Relaxed structures from a DFT study of these cases:
- the Cu-N pair (Cu on Al's site and interstitial N) in Al (Fm-3m); 108-site supercell
- Cu on Al's site in Al (Fm-3m); 108-site supercell
- interstitial N in Al (Fm-3m); 108-site supercell

They can include metastable forms, forms that only their symmetry keeps from distorting, and reference structures, such as a clean host or a free molecule. Many lattices were held, and may come from another functional. Learned potentials proposed many of the starting structures, and made any amorphous part.

A supercell with Cu in place of Al and interstitial N (107 Al, 1 Cu and 1 N atoms), relaxed in r2SCAN:
109
Lattice="0 0 11.9621 11.9621 0 0 0 11.9621 0" pbc="T T T"
Al 9.96 1.985 0.008
Al 3.994 3.989 -0.001
Al 0.002 7.981 -0.001
Al 3.981 7.969 0.005
N 7.002 10.99 0.972
Al 1.987 0.003 1.996
Al 9.981 0.006 1.972
Al 5.925 0.063 2.05
Al 0.002 1.992 1.987
Al 3.983 2.002 1.986
Al 7.981 2.006 1.972
Al 1.985 3.995 2.001
Al 5.983 3.99 1.991
Al 9.967 3.989 1.987
Al 0.008 5.973 2.001
Al 3.986 5.972 1.994
Al 7.978 5.975 1.996
Al 5.976 7.938 1.998
Al 1.985 7.974 1.994
Al 9.976 7.97 1.986
Al 8.038 9.912 2.05
Al 0.003 9.971 1.991
Al 3.95 9.964 1.998
Al 0.002 0.001 3.981
Al 7.98 0.006 4.026
Al 1.985 2.003 3.993
Al 5.988 2.002 3.992
Al 9.974 2 3.989
Al 0.002 3.99 3.986
Al 3.981 3.994 3.994
Al 7.976 3.989 3.981
Al 1.991 5.979 3.992
Al 5.981 5.972 3.988
Al 9.978 5.972 3.993
Al 0.007 7.969 3.994
Al 3.978 7.965 3.997
Al 7.97 7.969 3.994
Al 1.985 9.968 3.988
Al 5.976 9.964 4.024
Al 9.976 9.976 3.992
Al 3.981 11.957 3.994
Al 1.986 0.006 5.989
Al 5.979 0.003 5.987
Al 9.976 0.003 5.98
Al 0.003 2.002 5.981
Al 3.981 2.003 5.99
Al 7.978 2.001 5.98
Al 1.987 3.996 5.988
Al 5.974 3.995 5.989
Al 9.977 3.99 5.981
Al 0.009 5.974 5.988
Al 3.983 5.979 5.983
Al 7.98 5.973 5.989
Al 1.991 7.97 5.983
Al 5.981 7.974 5.99
Al 9.978 7.969 5.99
Al 0.008 9.961 5.989
Al 3.986 9.968 5.99
Al 7.978 9.966 5.987
Al 0.009 0.006 7.966
Al 3.994 0.001 7.973
Al 7.977 0.003 7.952
Al 1.994 2.002 7.972
Al 5.988 1.992 7.973
Al 9.97 1.995 7.973
Al 0.003 3.99 7.972
Al 3.988 3.99 7.972
Al 7.981 3.996 7.966
Al 1.987 5.974 7.966
Al 5.974 5.973 7.967
Al 9.977 5.981 7.972
Al 0.002 7.976 7.972
Al 3.981 7.969 7.968
Al 7.976 7.981 7.973
Al 1.985 9.961 7.967
Al 5.983 9.971 7.972
Al 9.967 9.975 7.973
Al 1.994 0.003 9.961
Al 6.003 0.006 9.956
Al 0.002 1.995 9.967
Al 3.986 2 9.963
Al 7.967 1.985 9.977
Al 1.994 3.99 9.96
Al 5.988 3.989 9.97
Al 9.97 3.989 9.967
Al 0.003 5.981 9.96
Al 3.981 5.972 9.959
Al 7.978 5.982 9.961
Al 1.985 7.969 9.959
Al 5.988 7.97 9.961
Al 9.974 7.973 9.963
Al 0.002 9.975 9.97
Al 3.983 9.976 9.961
Al 7.981 9.99 9.956
Al 9.96 11.954 9.977
Cu 8.155 0.181 11.781
Al 5.925 9.912 11.899
Al 0.023 0.003 11.959
Al 3.948 0.006 11.957
Al 1.994 2.001 11.959
Al 6.003 2.006 11.956
Al 0.009 3.996 11.956
Al 7.977 4.01 11.959
Al 1.986 5.973 11.957
Al 5.979 5.975 11.959
Al 9.976 5.982 11.959
Al 7.98 7.936 11.957
Al 1.987 9.966 11.959
Al 9.981 9.99 11.956

A supercell with Cu in place of Al and interstitial N (107 Al, 1 Cu and 1 N atoms), relaxed in r2SCAN:
109
Lattice="0 0 11.9621 11.9621 0 0 0 11.9621 0" pbc="T T T"
Al 0.02 0.004 0.013
Al 2 1.994 0.005
Al 5.993 1.952 0.016
Al 9.956 1.982 0.049
Al 0.008 3.995 0.008
Al 3.982 3.993 0.01
Al 7.979 4.007 0.013
Al 1.997 5.984 0.005
Al 5.969 5.987 0.011
Al 9.969 5.987 0.005
Al 0.006 7.969 0.01
Al 3.989 7.976 0.006
Al 7.974 7.956 0.005
Al 1.999 9.957 0.011
Al 6.006 9.993 0.008
Al 9.927 9.981 0.016
Al 3.969 11.961 0.005
Cu 7.957 11.945 0.077
Al 3.985 1.995 2.001
Al 7.971 1.965 1.97
Al 11.959 1.989 1.998
Al 1.996 3.993 1.998
Al 5.975 3.989 1.999
Al 9.964 3.985 1.998
Al 0.006 5.984 1.998
Al 3.981 5.988 2.003
Al 7.967 5.99 2.005
Al 2.001 7.968 2.003
Al 5.978 7.979 1.992
Al 9.97 7.972 2.001
Al 0.002 9.962 1.999
Al 3.992 9.966 1.992
Al 7.972 9.993 1.978
Al 2.002 11.955 2.005
Al 6.006 11.959 1.978
Al 9.939 11.958 1.97
Al 11.96 0 3.976
Al 2.005 2.003 3.978
Al 5.982 1.988 3.973
Al 9.967 1.992 3.966
Al 0.008 3.995 3.974
Al 3.988 3.99 3.984
Al 7.974 3.985 3.976
Al 2 5.988 3.983
Al 5.973 5.983 3.985
Al 9.977 5.992 3.978
Al 0.003 7.976 3.984
Al 3.982 7.97 3.978
Al 7.968 7.969 3.976
Al 1.996 9.96 3.985
Al 5.975 9.962 3.973
Al 9.963 9.97 3.973
Al 3.981 11.955 3.976
Al 7.972 11.959 3.986
Al 7.971 2 5.942
Al 9.975 11.958 5.942
Al 2 0 5.978
Al 5.967 0.003 5.971
Al 0.014 1.993 5.964
Al 3.982 1.996 5.977
Al 2.003 3.998 5.971
Al 5.971 3.994 5.971
Al 9.967 4.001 5.964
Al 0.01 5.991 5.971
Al 3.986 5.983 5.974
Al 7.975 5.987 5.978
Al 1.996 7.973 5.974
Al 5.969 7.964 5.97
Al 9.971 7.969 5.977
Al 0.007 9.958 5.971
Al 3.977 9.956 5.97
Al 7.977 9.955 5.971
Al 10.042 2.067 7.898
Al 7.907 11.894 7.902
Al 2.007 1.999 7.971
Al 5.944 1.994 7.978
Al 0.014 4.001 7.977
Al 3.983 3.989 7.976
Al 7.972 4.022 7.975
Al 2.004 5.992 7.969
Al 5.977 5.986 7.977
Al 9.973 5.994 7.971
Al 0.002 7.97 7.976
Al 3.979 7.967 7.97
Al 7.972 7.967 7.976
Al 9.969 9.932 7.978
Al 1.999 9.964 7.977
Al 5.972 9.959 7.984
Al 0.035 11.959 7.975
Al 3.98 11.959 7.976
N 8.978 1.003 8.978
Al 0.037 1.997 9.974
Al 3.982 1.992 9.974
Al 2.003 3.992 9.966
Al 5.978 3.986 9.968
Al 9.972 4.024 9.974
Al 0.005 5.991 9.966
Al 3.979 5.99 9.971
Al 7.973 5.991 9.97
Al 2.003 7.966 9.971
Al 5.982 7.976 9.973
Al 9.967 7.97 9.974
Al 3.988 9.969 9.973
Al 7.968 9.952 10.002
Al 11.961 9.965 9.968
Al 2.004 11.96 9.97
Al 5.965 11.955 10.002
Al 7.907 2.03 10.085
Al 10.005 11.894 10.085

A supercell with Cu in place of Al and interstitial N (107 Al, 1 Cu and 1 N atoms), relaxed in r2SCAN:
109
Lattice="0 0 11.9621 11.9621 0 0 0 11.9621 0" pbc="T T T"
Al 0.003 0 0.004
Al 3.978 0.004 0.04
Al 1.987 2.003 0.008
Al 6.003 1.979 0.01
Al 9.95 1.975 0.007
Al 3.992 3.99 0.004
Al 7.984 4.006 0.01
Al 11.958 3.986 0.006
Al 1.984 5.971 0.01
Al 5.98 5.975 0.005
Al 9.973 5.979 0.006
Al 3.995 7.965 0.012
Al 7.983 7.955 0.009
Al 11.951 7.968 0.01
Al 1.982 9.97 0.012
Al 6.016 9.987 0.043
Al 9.95 10.001 0.005
Cu 8 11.953 0.025
Al 1.992 0.001 2.001
Al 6.012 0.005 1.978
Al 9.948 0.007 1.973
Al 3.996 1.995 1.996
Al 7.982 1.975 1.975
Al 11.953 1.996 1.991
Al 1.989 3.99 1.998
Al 5.99 3.991 2.001
Al 9.973 3.989 1.999
Al 3.98 5.972 2.008
Al 7.981 5.979 1.998
Al 11.955 5.975 2.002
Al 1.983 7.964 2.006
Al 5.983 7.977 1.999
Al 9.967 7.978 1.993
Al 3.994 9.969 2.002
Al 7.98 10.001 1.975
Al 11.946 9.967 2
Al 3.989 0.003 3.972
Al 7.979 0 3.99
Al 11.947 0.008 3.972
Al 1.983 2.008 3.977
Al 5.985 1.994 3.973
Al 9.966 1.996 3.979
Al 3.983 3.996 3.976
Al 7.981 3.986 3.983
Al 11.954 3.994 3.98
Al 1.985 5.979 3.987
Al 5.984 5.971 3.978
Al 9.977 5.975 3.98
Al 3.989 7.972 3.978
Al 7.984 7.968 3.976
Al 11.957 7.972 3.983
Al 1.989 9.965 3.98
Al 5.987 9.971 3.969
Al 9.975 9.967 3.971
Al 5.985 0.004 5.941
Al 3.984 9.965 5.94
Al 9.976 0.001 5.979
Al 3.991 2.009 5.967
Al 7.983 2.003 5.975
Al 11.952 2.008 5.97
Al 1.982 3.998 5.969
Al 5.978 3.996 5.978
Al 9.973 3.99 5.976
Al -0.001 5.979 5.973
Al 3.987 5.974 5.976
Al 7.985 5.971 5.971
Al 1.985 7.965 5.972
Al 5.975 7.962 5.967
Al 9.981 7.964 5.971
Al 7.987 9.97 5.97
Al 11.955 9.965 5.977
Al 1.979 11.96 5.967
Al 3.914 0.074 7.901
Al 6.056 9.899 7.909
Al 8.014 0.004 7.966
Al 11.946 0.003 7.976
Al 1.98 2.009 7.978
Al 5.99 2.03 7.979
Al 9.971 1.995 7.983
Al 3.987 3.998 7.974
Al 7.979 3.99 7.979
Al 11.95 3.996 7.97
Al 1.989 5.974 7.975
Al 5.98 5.968 7.971
Al 9.982 5.972 7.968
Al 3.985 7.936 7.973
Al 7.987 7.965 7.983
Al 11.953 7.972 7.976
Al 1.952 9.965 7.971
Al 9.976 9.969 7.981
N 4.991 10.98 8.979
Al 1.953 0.004 9.972
Al 9.953 0.005 9.999
Al 3.992 2.03 9.978
Al 7.985 1.979 9.991
Al 11.948 1.994 9.973
Al 1.99 3.996 9.965
Al 5.987 3.993 9.975
Al 9.976 3.991 9.978
Al 3.984 5.968 9.968
Al 7.98 5.975 9.967
Al 11.953 5.971 9.972
Al 5.988 7.938 9.975
Al 1.979 7.962 9.963
Al 9.973 7.977 9.97
Al 3.922 9.899 10.043
Al 8.018 9.987 10.004
Al 11.943 9.971 9.974
Al 6.092 0.043 10.08
